Relaxed surfaces of NaSb2Ta7W10 (P4/mmm)

Miller indices refer to the conventional cell with roughly a = 3.2 Å, c = 34.3 Å. A slab's termination, or an adsorbate's site, needn't be the most stable one. Unless it was free, the lattice is the bulk crystal's, which may come from another functional.

A (001) slab (2 Na, 4 Sb, 14 Ta and 20 W atoms), relaxed in r2SCAN:
40
Lattice="4.5702 0 0 0 4.5702 0 0 0 49.0445" pbc="T T F"
Na 0 0 7.793
Sb 2.285 0 9.959
Sb 0 2.285 9.959
Ta 0 0 11.784
Ta 2.285 2.285 11.792
W 2.285 0 13.307
W 0 2.285 13.307
Ta 0 0 14.922
Ta 2.285 2.285 14.922
W 2.285 0 16.572
W 0 2.285 16.572
W 0 0 18.087
W 2.285 2.285 18.087
Ta 2.285 0 19.728
Ta 0 2.285 19.728
W 0 0 21.361
W 2.285 2.285 21.361
W 2.285 0 22.886
W 0 2.285 22.886
Ta 0 0 24.522
Ta 2.285 2.285 24.522
W 2.285 0 26.159
W 0 2.285 26.159
W 0 0 27.683
W 2.285 2.285 27.683
Ta 2.285 0 29.317
Ta 0 2.285 29.317
W 0 0 30.957
W 2.285 2.285 30.957
W 2.285 0 32.473
W 0 2.285 32.473
Ta 0 0 34.123
Ta 2.285 2.285 34.122
W 2.285 0 35.737
W 0 2.285 35.737
Ta 0 0 37.253
Ta 2.285 2.285 37.261
Sb 2.285 0 39.086
Sb 0 2.285 39.086
Na 2.285 2.285 41.252

A (111) slab (5 Na, 10 Sb, 35 Ta and 50 W atoms), relaxed in r2SCAN with the first 37 atoms held:
100
Lattice="4.5702 0 0 2.2851 34.2209 0 0 0 26.134" pbc="T T F"
W 4.57 18.515 10.979
W 2.285 20.037 11.081
Ta 4.57 21.666 11.19
W 2.285 23.303 11.3
W 4.57 24.814 11.401
Ta 2.285 26.461 11.511
W 4.57 28.073 11.619
Ta 2.285 29.588 11.72
Sb 4.57 31.434 11.844
Na 2.285 33.916 12.01
Sb 2.285 2.177 12.176
Ta 4.57 4.022 12.3
W 2.285 5.538 12.401
Ta 4.57 7.149 12.509
W 2.285 8.796 12.619
W 4.57 10.307 12.72
Ta 2.285 11.944 12.83
W 4.57 13.574 12.939
W 2.285 15.096 13.041
Ta 4.57 16.729 13.15
W 2.285 18.362 13.259
W 4.57 19.884 13.361
Ta 2.285 21.514 13.47
W 4.57 23.151 13.58
W 2.285 24.662 13.681
Ta 4.57 26.309 13.791
W 2.285 27.92 13.899
Ta 4.57 29.435 14
Sb 2.285 31.281 14.124
Na 4.57 33.763 14.29
Sb 4.57 2.024 14.456
Ta 2.285 3.87 14.58
W 4.57 5.385 14.681
Ta 2.285 6.997 14.789
W 4.57 8.644 14.899
W 2.285 10.155 15
Ta 4.57 11.792 15.11
Na 4.57 1.584 6.421
Sb 2.285 3.652 6.497
Ta 4.57 4.661 7.727
W 2.285 6.124 7.851
Ta 4.57 7.62 8.036
W 2.285 9.25 8.2
W 4.57 10.693 8.307
Ta 2.285 12.334 8.319
W 4.57 13.941 8.512
Sb 2.285 30.844 8.534
W 2.285 15.419 8.615
Ta 4.57 17.051 8.621
W 2.285 18.675 8.819
W 4.57 20.159 8.911
Ta 2.285 21.794 8.942
W 4.57 23.446 9.139
Na 4.57 33.126 9.079
W 2.285 24.901 9.229
Ta 4.57 26.575 9.294
W 2.285 28.112 9.361
Ta 4.57 29.606 9.498
Sb 4.57 2.394 9.602
Ta 2.285 4.215 9.826
W 4.57 5.774 10.109
Ta 2.285 7.376 10.266
W 4.57 8.998 10.383
W 2.285 10.521 10.476
Ta 4.57 12.138 10.581
W 2.285 13.745 10.686
W 4.57 15.279 10.783
Ta 2.285 16.894 10.89
W 2.285 13.409 15.198
W 4.57 14.945 15.3
Ta 2.285 16.563 15.405
W 4.57 18.179 15.515
W 2.285 19.713 15.613
Ta 4.57 21.32 15.72
W 2.285 22.937 15.824
W 4.57 24.462 15.92
Ta 2.285 26.084 16.035
W 4.57 27.689 16.191
Ta 2.285 29.25 16.44
Sb 4.57 31.048 16.71
Ta 4.57 3.847 16.795
W 2.285 5.342 16.937
Ta 4.57 6.882 17.008
W 2.285 8.556 17.071
W 4.57 10.012 17.16
Ta 2.285 11.664 17.353
W 4.57 13.301 17.376
Na 4.57 0.28 17.507
W 2.285 14.781 17.464
Sb 2.285 2.607 17.735
Ta 4.57 16.403 17.671
W 2.285 18.039 17.682
W 4.57 19.516 17.788
Ta 2.285 21.125 17.979
W 4.57 22.769 17.996
W 2.285 24.204 18.099
Ta 4.57 25.841 18.275
W 2.285 27.345 18.425
Ta 4.57 28.833 18.589
Sb 2.285 29.834 19.735

A (112) slab (5 Na, 10 Sb, 35 Ta and 50 W atoms), relaxed in r2SCAN with the first 42 atoms held:
100
Lattice="4.5702 0 0 0 34.449 0 0 0 27.8295" pbc="T T F"
Ta 0 16.315 11.65
Na 2.285 33.54 11.65
W 2.285 17.938 11.867
Sb 0 1.556 11.98
W 0 19.449 12.069
Ta 2.285 3.39 12.225
Ta 2.285 21.068 12.286
W 0 4.895 12.427
W 0 22.694 12.504
Ta 2.285 6.496 12.641
W 2.285 24.195 12.705
W 0 8.132 12.86
Ta 0 25.831 12.924
W 2.285 9.633 13.061
W 2.285 27.432 13.138
Ta 0 11.259 13.279
Ta 0 28.937 13.339
W 2.285 12.878 13.495
Sb 2.285 30.771 13.585
W 0 14.389 13.698
Ta 2.285 16.012 13.915
Na 0 33.236 13.915
W 0 17.635 14.132
Sb 2.285 1.253 14.245
W 2.285 19.146 14.334
Ta 0 3.086 14.49
Ta 0 20.765 14.551
W 2.285 4.592 14.692
W 2.285 22.391 14.769
Ta 0 6.192 14.906
W 0 23.892 14.97
W 2.285 7.829 15.125
Ta 2.285 25.528 15.189
W 0 9.329 15.326
W 0 27.129 15.403
Ta 2.285 10.956 15.543
Ta 2.285 28.634 15.604
W 0 12.574 15.76
Sb 0 30.468 15.85
W 2.285 14.086 15.962
Ta 0 15.709 16.18
Na 2.285 32.933 16.18
Sb 0 3.539 6.304
Ta 2.285 4.347 7.639
Na 0 0.813 7.754
W 0 5.803 7.934
Ta 2.285 7.282 8.199
W 0 8.895 8.479
W 2.285 10.317 8.682
Ta 0 11.95 8.801
W 2.285 13.536 9.098
W 0 15.003 9.291
Sb 2.285 2.04 9.442
Ta 2.285 16.634 9.41
W 0 18.24 9.718
Ta 0 3.78 9.791
W 2.285 19.714 9.912
W 2.285 5.29 10.138
Ta 0 21.345 10.053
Sb 0 30.44 10.33
Ta 0 6.879 10.419
W 2.285 22.981 10.358
W 0 24.428 10.544
W 2.285 8.484 10.642
Ta 2.285 26.098 10.716
W 0 10 10.837
W 0 27.631 10.895
Ta 2.285 11.602 11.049
Ta 2.285 29.125 11.133
W 0 13.197 11.257
W 2.285 14.721 11.453
W 2.285 17.303 16.376
W 0 18.827 16.573
Ta 2.285 2.899 16.697
Ta 2.285 20.421 16.78
W 0 4.392 16.934
W 0 22.024 16.992
Ta 2.285 5.926 17.114
W 2.285 23.54 17.187
W 0 7.596 17.285
Ta 0 25.145 17.411
Sb 0 1.583 17.499
W 2.285 9.043 17.472
W 2.285 26.734 17.691
Ta 0 10.679 17.776
W 2.285 12.31 17.917
Ta 0 28.244 18.039
W 0 13.784 18.112
Ta 2.285 15.39 18.419
Sb 2.285 29.984 18.387
W 0 17.021 18.538
W 2.285 18.488 18.732
Ta 0 20.073 19.029
W 2.285 21.707 19.147
W 0 23.129 19.35
Ta 2.285 24.742 19.63
W 0 26.221 19.896
Na 0 31.211 20.075
Ta 2.285 27.677 20.191
Sb 0 28.484 21.525

A (110) slab (5 Na, 10 Sb, 35 Ta and 50 W atoms), relaxed in r2SCAN:
100
Lattice="4.5702 0 0 0 34.1445 0 0 0 24.0405" pbc="T T F"
Sb 0 3.406 6.367
Sb 0 30.738 6.367
Na 2.285 0 6.624
Ta 2.285 4.598 7.379
W 0 6.074 7.439
W 0 28.07 7.439
Ta 2.285 29.547 7.379
Ta 2.285 7.588 7.52
Ta 0 12.328 7.505
Ta 2.285 17.072 7.485
Ta 0 21.816 7.505
Ta 2.285 26.557 7.52
W 0 9.235 7.596
W 2.285 10.682 7.602
W 2.285 13.955 7.582
W 0 15.438 7.584
W 0 18.707 7.584
W 2.285 20.189 7.582
W 2.285 23.462 7.602
W 0 24.91 7.596
Sb 2.285 2.517 9.392
Sb 2.285 31.628 9.392
Na 0 0 9.534
Ta 0 4.316 9.546
Ta 0 29.828 9.546
W 2.285 5.878 9.71
W 2.285 28.266 9.71
Ta 0 7.5 9.768
W 2.285 9.137 9.781
W 0 10.674 9.774
Ta 2.285 12.301 9.764
W 0 13.919 9.761
W 2.285 15.454 9.755
Ta 0 17.072 9.755
W 2.285 18.69 9.755
W 0 20.226 9.761
Ta 2.285 21.844 9.764
W 0 23.47 9.774
W 2.285 25.008 9.781
Ta 0 26.645 9.768
Na 2.285 0 12.02
Sb 0 2.573 12.02
Ta 2.285 4.244 12.02
W 0 5.787 12.02
Ta 2.285 7.425 12.02
W 0 9.107 12.02
W 2.285 10.642 12.02
Ta 0 12.294 12.02
W 2.285 13.915 12.02
W 0 15.449 12.02
Ta 2.285 17.072 12.02
W 0 18.696 12.02
W 2.285 20.23 12.02
Ta 0 21.851 12.02
W 2.285 23.502 12.02
W 0 25.037 12.02
Ta 2.285 26.719 12.02
W 0 28.357 12.02
Ta 2.285 29.9 12.02
Sb 0 31.571 12.02
W 2.285 5.878 14.331
Ta 0 7.5 14.273
W 2.285 9.137 14.259
W 0 10.674 14.266
Ta 2.285 12.301 14.277
W 0 13.919 14.28
W 2.285 15.454 14.285
Ta 0 17.072 14.285
W 2.285 18.69 14.285
W 0 20.226 14.28
Ta 2.285 21.844 14.277
W 0 23.47 14.266
W 2.285 25.008 14.259
Ta 0 26.645 14.273
W 2.285 28.266 14.331
Na 0 0 14.507
Ta 0 4.316 14.495
Ta 0 29.828 14.495
Sb 2.285 2.517 14.648
Sb 2.285 31.628 14.648
W 0 9.235 16.445
W 2.285 10.682 16.439
W 2.285 23.462 16.439
W 0 24.91 16.445
Ta 2.285 7.588 16.52
Ta 0 12.328 16.535
W 2.285 13.955 16.459
W 0 15.438 16.457
W 0 18.707 16.457
W 2.285 20.189 16.459
Ta 0 21.816 16.535
Ta 2.285 26.557 16.52
W 0 6.074 16.601
Ta 2.285 17.072 16.555
W 0 28.07 16.601
Ta 2.285 4.598 16.661
Ta 2.285 29.547 16.661
Na 2.285 0 17.416
Sb 0 3.406 17.674
Sb 0 30.738 17.674

A (113) slab (5 Na, 10 Sb, 35 Ta and 50 W atoms), relaxed in r2SCAN with the first 55 atoms held:
100
Lattice="4.5702 0 0 2.2851 34.8259 0 0 0 29.6036" pbc="T T F"
Sb 4.57 1.089 11.931
W 4.57 12.738 11.939
W 4.57 24.083 11.886
W 2.285 14.234 12.239
Ta 2.285 25.702 12.211
Ta 2.285 2.903 12.295
W 4.57 27.285 12.529
W 4.57 4.392 12.594
Ta 4.57 15.839 12.561
Ta 2.285 28.774 12.828
Ta 2.285 5.975 12.912
W 2.285 17.444 12.884
W 4.57 7.594 13.237
W 4.57 18.939 13.184
Sb 4.57 30.588 13.192
W 2.285 9.079 13.535
Ta 2.285 20.54 13.505
Na 2.285 33.027 13.682
W 4.57 22.149 13.828
Ta 4.57 10.687 13.858
W 2.285 23.634 14.126
Sb 2.285 0.639 14.171
W 2.285 12.288 14.179
Ta 4.57 2.453 14.535
W 4.57 13.784 14.48
Ta 4.57 25.252 14.451
W 2.285 3.942 14.834
Ta 2.285 15.389 14.802
W 2.285 26.835 14.769
W 4.57 16.994 15.124
Ta 4.57 28.324 15.068
Ta 4.57 5.526 15.152
W 2.285 18.489 15.424
Sb 2.285 30.138 15.432
W 2.285 7.144 15.477
Ta 4.57 20.09 15.746
W 4.57 8.629 15.775
Na 4.57 32.577 15.922
Ta 2.285 10.237 16.098
W 2.285 21.699 16.069
Sb 4.57 0.19 16.412
W 4.57 11.839 16.42
W 4.57 23.184 16.367
W 2.285 13.334 16.72
Ta 2.285 24.802 16.692
Ta 2.285 2.003 16.776
Ta 4.57 14.939 17.042
W 4.57 26.385 17.01
W 4.57 3.493 17.075
Ta 2.285 27.875 17.309
Ta 2.285 5.076 17.393
W 2.285 16.544 17.364
W 4.57 6.694 17.718
W 4.57 18.039 17.665
Sb 4.57 29.688 17.673
Sb 4.57 4.217 5.837
Na 4.57 1.491 7.123
Ta 2.285 4.264 7.547
W 4.57 5.602 8.177
Ta 2.285 7.045 8.524
W 4.57 8.633 8.912
Sb 2.285 1.915 9.196
W 2.285 10.037 9.203
Ta 4.57 11.653 9.422
W 2.285 13.226 9.814
Ta 4.57 3.476 10.023
W 4.57 14.679 10.115
W 2.285 4.93 10.301
Ta 2.285 16.303 10.355
Ta 4.57 6.497 10.727
W 4.57 17.893 10.762
Na 4.57 33.992 10.923
W 2.285 8.089 11.047
W 2.285 19.358 11.051
W 4.57 9.584 11.338
Ta 4.57 20.988 11.3
Ta 2.285 11.167 11.648
W 2.285 22.605 11.692
W 2.285 8.173 17.908
Ta 2.285 19.61 17.956
Ta 4.57 9.793 18.305
W 4.57 21.192 18.267
W 2.285 11.423 18.552
W 2.285 22.69 18.561
Na 2.285 31.733 18.721
W 4.57 12.887 18.842
Ta 4.57 24.275 18.888
Ta 2.285 14.475 19.251
W 2.285 25.848 19.269
W 4.57 16.099 19.489
Ta 4.57 27.335 19.696
W 2.285 17.551 19.788
Ta 4.57 19.117 20.185
Sb 2.285 28.979 20.273
W 2.285 20.734 20.403
W 4.57 22.137 20.692
Ta 2.285 23.714 21.085
W 4.57 25.177 21.426
Ta 2.285 26.599 21.84
Sb 4.57 27.407 23.122

A (104) slab (4 Na, 8 Sb, 28 Ta and 40 W atoms), relaxed in r2SCAN with the first 30 atoms held:
80
Lattice="3.2316 0 0 0 36.5095 0 0 0 26.9401" pbc="T T F"
Sb 1.616 0.61 11.328
W 1.616 28.172 11.397
Ta 0 5.843 11.582
Ta 1.616 10.91 11.772
Ta 0 15.966 11.959
Na 0 34.221 11.959
Ta 1.616 21.023 12.146
Ta 0 26.09 12.336
W 1.616 3.761 12.521
Sb 1.616 31.323 12.589
W 0 8.803 12.702
W 1.616 13.863 12.89
W 0 18.924 13.079
W 1.616 23.974 13.263
Ta 0 29.021 13.446
Ta 0 1.768 13.495
W 1.616 6.815 13.677
W 0 11.865 13.862
W 1.616 16.925 14.05
W 0 21.986 14.238
W 1.616 27.028 14.419
Sb 1.616 35.975 14.351
Ta 0 4.699 14.604
Ta 1.616 9.765 14.795
Ta 0 14.822 14.981
Na 0 33.077 14.981
Ta 1.616 19.879 15.168
Ta 0 24.946 15.358
W 1.616 2.616 15.544
Sb 1.616 30.179 15.612
Ta 0 4.456 7.466
W 1.616 9.148 7.874
Sb 1.616 2.088 7.971
W 0 14.121 8.073
W 1.616 19.158 8.262
W 0 24.222 8.451
Ta 0 7.066 8.559
W 1.616 29.247 8.57
Na 0 35.488 8.634
Ta 1.616 12.083 8.73
Sb 1.616 32.15 8.689
Ta 0 17.125 8.923
Ta 1.616 22.179 9.112
Ta 0 27.231 9.287
W 1.616 4.948 9.466
W 0 9.971 9.7
W 1.616 15.005 9.89
W 0 20.057 10.072
W 1.616 25.104 10.264
Ta 0 30.239 10.316
Ta 0 2.875 10.424
W 1.616 7.947 10.687
W 0 12.992 10.87
W 1.616 18.046 11.057
W 0 23.104 11.245
W 0 7.685 15.695
W 1.616 12.742 15.883
W 0 17.797 16.07
W 1.616 22.842 16.253
Ta 0 27.913 16.516
Ta 0 0.549 16.624
W 1.616 5.684 16.676
W 0 10.731 16.868
W 1.616 15.784 17.05
W 0 20.818 17.24
W 1.616 25.84 17.474
Ta 0 3.558 17.653
Ta 1.616 8.61 17.828
Ta 0 13.664 18.018
Ta 1.616 18.705 18.21
Na 0 31.81 18.306
Sb 1.616 35.149 18.251
W 1.616 1.542 18.37
Ta 0 23.722 18.381
W 0 6.566 18.489
W 1.616 11.631 18.678
W 0 16.668 18.867
Sb 1.616 28.7 18.969
W 1.616 21.64 19.066
Ta 0 26.332 19.474

A (102) slab (4 Na, 8 Sb, 28 Ta and 40 W atoms), relaxed in r2SCAN with the first 30 atoms held:
80
Lattice="3.2316 0 0 0 34.7509 0 0 0 27.2048" pbc="T T F"
Ta 1.616 20.584 11.319
W 0 12.465 11.427
W 1.616 4.251 11.516
W 1.616 23.685 11.906
Ta 0 15.572 12.015
Na 0 32.948 12.015
W 1.616 7.46 12.124
W 1.616 26.893 12.513
W 0 18.679 12.603
Ta 1.616 10.56 12.711
Ta 0 2.459 12.821
Sb 1.616 30.203 13.14
W 0 21.896 13.212
W 1.616 13.663 13.298
Ta 0 5.538 13.404
Ta 0 25.006 13.801
W 1.616 16.88 13.907
W 0 8.647 13.993
Sb 1.616 0.34 14.065
Ta 0 28.085 14.383
Ta 1.616 19.983 14.494
W 0 11.864 14.602
W 1.616 3.65 14.692
W 1.616 23.083 15.081
Ta 0 14.971 15.19
Na 0 32.347 15.19
W 1.616 6.859 15.299
W 1.616 26.292 15.688
W 0 18.078 15.778
Ta 1.616 9.959 15.886
Sb 1.616 2.617 6.972
Ta 0 25.91 7.53
Ta 0 28.592 7.657
W 1.616 18.229 7.779
W 0 9.695 7.875
Na 0 0.038 8.061
Ta 1.616 21.085 8.215
W 1.616 4.972 8.507
W 0 13.22 8.496
Ta 0 16.237 8.756
W 1.616 24.169 8.776
W 1.616 8.11 8.984
Sb 1.616 30.417 9.232
W 1.616 27.315 9.282
Ta 0 3.165 9.427
Ta 1.616 11.184 9.508
W 0 19.278 9.496
W 0 22.454 10.008
W 1.616 14.321 10.118
Ta 0 6.182 10.263
Sb 1.616 1.041 10.735
W 1.616 17.464 10.75
Ta 0 25.545 10.659
W 0 9.274 10.847
Ta 0 28.71 11.152
Ta 0 1.834 16.053
W 0 21.269 16.358
Ta 0 4.998 16.546
W 1.616 13.079 16.455
Sb 1.616 29.502 16.47
Ta 0 24.361 16.942
W 1.616 16.222 17.087
W 0 8.09 17.197
W 0 11.265 17.709
Ta 1.616 19.36 17.697
Ta 0 27.379 17.778
W 1.616 3.229 17.923
Sb 1.616 0.127 17.972
W 1.616 22.433 18.221
W 1.616 6.374 18.429
Ta 0 14.307 18.449
W 0 17.323 18.709
W 1.616 25.571 18.698
Ta 1.616 9.458 18.99
Na 0 30.506 19.144
W 0 20.848 19.33
W 1.616 12.314 19.426
Ta 0 1.952 19.547
Ta 0 4.633 19.675
Sb 1.616 27.926 20.233

A (101) slab (4 Na, 8 Sb, 28 Ta and 40 W atoms), relaxed in r2SCAN with the first 32 atoms held:
80
Lattice="3.2316 0 0 0 34.2971 0 0 0 28.7346" pbc="T T F"
Ta 0 16.692 11.867
Sb 1.616 2.02 12.102
W 0 19.84 12.165
W 1.616 5.373 12.419
W 0 23.099 12.474
W 1.616 8.624 12.727
Ta 0 26.25 12.772
Ta 1.616 11.766 13.024
Ta 0 29.37 13.067
W 1.616 14.91 13.322
Na 0 33.688 13.476
W 1.616 18.169 13.63
Ta 0 3.709 13.885
Ta 1.616 21.314 13.928
Ta 0 6.829 14.18
W 1.616 24.455 14.225
W 0 9.98 14.478
W 1.616 27.706 14.533
W 0 13.239 14.786
Sb 1.616 31.06 14.85
Ta 0 16.387 15.084
Sb 1.616 1.715 15.319
W 0 19.536 15.382
W 1.616 5.069 15.636
W 0 22.795 15.691
W 1.616 8.32 15.944
Ta 0 25.946 15.989
Ta 1.616 11.461 16.241
Ta 0 29.066 16.284
W 1.616 14.605 16.539
Na 0 33.384 16.693
W 1.616 17.865 16.847
Ta 0 5.094 7.259
Ta 0 7.713 7.712
W 0 10.393 8.227
Sb 1.616 2.904 8.288
W 0 14.195 8.535
Ta 0 17.007 8.596
W 0 19.789 9.072
W 1.616 5.849 9.174
W 0 23.589 9.455
Ta 0 26.348 9.458
Ta 0 29.013 9.536
W 1.616 8.947 9.604
Na 0 0.45 9.733
Ta 1.616 12.128 9.739
W 1.616 15.286 10.15
W 1.616 18.405 10.446
Ta 0 4.035 10.59
Ta 1.616 21.597 10.631
Ta 0 7.157 11.019
Sb 1.616 30.952 11.009
W 1.616 24.762 11.064
W 0 10.328 11.296
W 1.616 27.891 11.254
W 0 13.545 11.57
Ta 1.616 20.997 17.065
Ta 0 3.37 17.258
Ta 0 6.582 17.416
W 1.616 24.118 17.411
W 0 9.752 17.686
W 1.616 27.334 17.778
W 0 12.898 17.95
Sb 1.616 30.617 18.266
Ta 0 16.077 18.386
W 0 19.279 18.532
W 1.616 4.8 18.694
W 0 22.36 18.84
W 1.616 8.304 18.99
Ta 0 25.474 19.207
Sb 1.616 2.133 19.417
Ta 1.616 11.239 19.499
W 1.616 14.009 19.576
Ta 0 28.568 19.726
W 1.616 17.899 19.939
Ta 1.616 20.601 20.401
W 1.616 23.452 20.443
W 1.616 26.868 20.843
Na 0 31.791 20.834
Sb 1.616 29.321 22.14

A (104) slab (4 Na, 8 Sb, 28 Ta and 40 W atoms), relaxed in r2SCAN with the first 36 atoms held:
80
Lattice="3.2316 0 0 0 36.5095 0 0 0 28.8869" pbc="T T F"
W 0 11.865 11.813
W 1.616 16.925 12.001
W 0 21.986 12.189
Sb 1.616 35.975 12.302
W 1.616 27.028 12.37
Ta 0 4.699 12.555
Ta 1.616 9.765 12.746
Ta 0 14.822 12.932
Na 0 33.077 12.932
Ta 1.616 19.879 13.119
Ta 0 24.946 13.309
W 1.616 2.616 13.495
Sb 1.616 30.179 13.563
W 0 7.659 13.676
W 1.616 12.719 13.864
W 0 17.78 14.052
W 1.616 22.83 14.236
Ta 0 27.876 14.419
Ta 0 0.624 14.468
W 1.616 5.67 14.651
W 0 10.721 14.835
W 1.616 15.781 15.023
W 0 20.841 15.211
Sb 1.616 34.831 15.324
W 1.616 25.884 15.392
Ta 0 3.555 15.577
Ta 1.616 8.621 15.768
Ta 0 13.678 15.955
Na 0 31.933 15.955
Ta 1.616 18.735 16.141
Ta 0 23.801 16.332
W 1.616 1.472 16.517
Sb 1.616 29.034 16.585
W 0 6.515 16.698
W 1.616 11.575 16.886
W 0 16.635 17.074
W 1.616 5.404 7.648
Ta 0 3.307 8.292
W 1.616 7.814 8.697
Sb 1.616 0.933 8.879
W 0 12.99 9.037
W 1.616 18.029 9.217
W 0 23.079 9.407
Na 0 34.402 9.571
Ta 0 5.911 9.713
Ta 1.616 10.954 9.716
Ta 0 15.998 9.876
Sb 1.616 31.039 9.976
Ta 1.616 21.047 10.053
W 1.616 3.788 10.433
Ta 0 26.125 10.477
W 0 8.852 10.625
W 1.616 13.88 10.857
W 0 18.925 11.041
W 1.616 23.97 11.229
Ta 0 29.061 11.335
Ta 0 1.738 11.382
W 1.616 6.851 11.698
W 1.616 21.649 17.189
Ta 0 26.762 17.505
Ta 0 35.949 17.552
W 1.616 4.53 17.658
W 0 9.575 17.846
W 1.616 14.62 18.03
W 0 19.648 18.262
Ta 0 2.375 18.41
W 1.616 24.712 18.454
Ta 1.616 7.453 18.834
Sb 1.616 33.971 18.911
Ta 0 12.502 19.011
Ta 1.616 17.546 19.171
Ta 0 22.589 19.174
Na 0 30.607 19.316
W 0 5.421 19.48
W 1.616 10.471 19.67
W 0 15.51 19.85
Sb 1.616 27.567 20.007
W 1.616 20.686 20.189
Ta 0 25.193 20.595
W 1.616 23.096 21.239

A (103) slab (4 Na, 8 Sb, 28 Ta and 40 W atoms), relaxed in r2SCAN with the first 31 atoms held:
80
Lattice="3.2316 0 0 0 35.4942 0 0 0 27.1766" pbc="T T F"
W 0 10.733 11.295
W 1.616 5.686 11.541
Sb 1.616 29.129 11.479
Ta 0 23.894 11.672
Ta 0 0.642 11.789
Ta 1.616 18.829 11.914
Ta 0 13.775 12.158
Ta 1.616 8.721 12.403
Ta 0 26.908 12.528
Ta 0 3.656 12.645
W 1.616 21.864 12.776
Sb 1.616 33.915 12.838
W 0 16.817 13.022
W 1.616 11.759 13.266
W 0 6.701 13.509
W 1.616 25.006 13.668
Na 0 31.081 13.713
W 1.616 1.661 13.758
W 0 19.966 13.916
W 1.616 14.908 14.16
W 0 9.85 14.403
W 1.616 4.803 14.65
Sb 1.616 28.247 14.588
Ta 0 23.011 14.781
Ta 0 35.253 14.897
Ta 1.616 17.947 15.023
Ta 0 12.892 15.267
Ta 1.616 7.838 15.512
Ta 0 26.026 15.637
Ta 0 2.773 15.753
W 1.616 20.982 15.884
Sb 1.616 29.519 7.445
Na 0 32.331 7.455
W 1.616 26.666 7.646
W 1.616 3.495 7.664
W 0 21.689 7.955
W 1.616 16.651 8.201
W 0 11.645 8.412
Ta 0 1.705 8.533
Ta 0 24.732 8.538
W 1.616 6.662 8.698
Ta 1.616 19.716 8.789
Ta 0 14.684 9.032
Ta 1.616 9.68 9.233
Ta 0 27.821 9.295
Sb 1.616 34.882 9.398
Ta 0 4.591 9.542
W 1.616 22.72 9.696
W 0 17.694 9.933
W 1.616 12.661 10.172
W 0 7.641 10.405
W 1.616 2.582 10.618
W 1.616 25.871 10.556
Na 0 32.028 10.614
W 0 20.823 10.841
W 1.616 15.775 11.083
W 0 15.946 16.099
W 1.616 10.895 16.345
W 0 5.859 16.578
Sb 1.616 33.296 16.598
W 1.616 24.061 16.818
W 1.616 0.914 16.916
W 0 19.044 17.016
Na 0 29.761 17.115
W 1.616 14.02 17.247
W 0 8.972 17.5
W 1.616 3.97 17.694
Ta 0 22.026 17.917
Sb 1.616 26.977 18.052
Ta 1.616 17.024 18.156
Ta 0 11.991 18.398
Ta 0 34.923 18.409
Ta 1.616 6.949 18.627
W 1.616 20.004 18.775
Ta 0 24.69 18.785
Ta 0 2.092 19.021
W 0 15.046 18.985
W 1.616 10.028 19.231
W 0 4.895 19.476
Sb 1.616 0.244 20.73
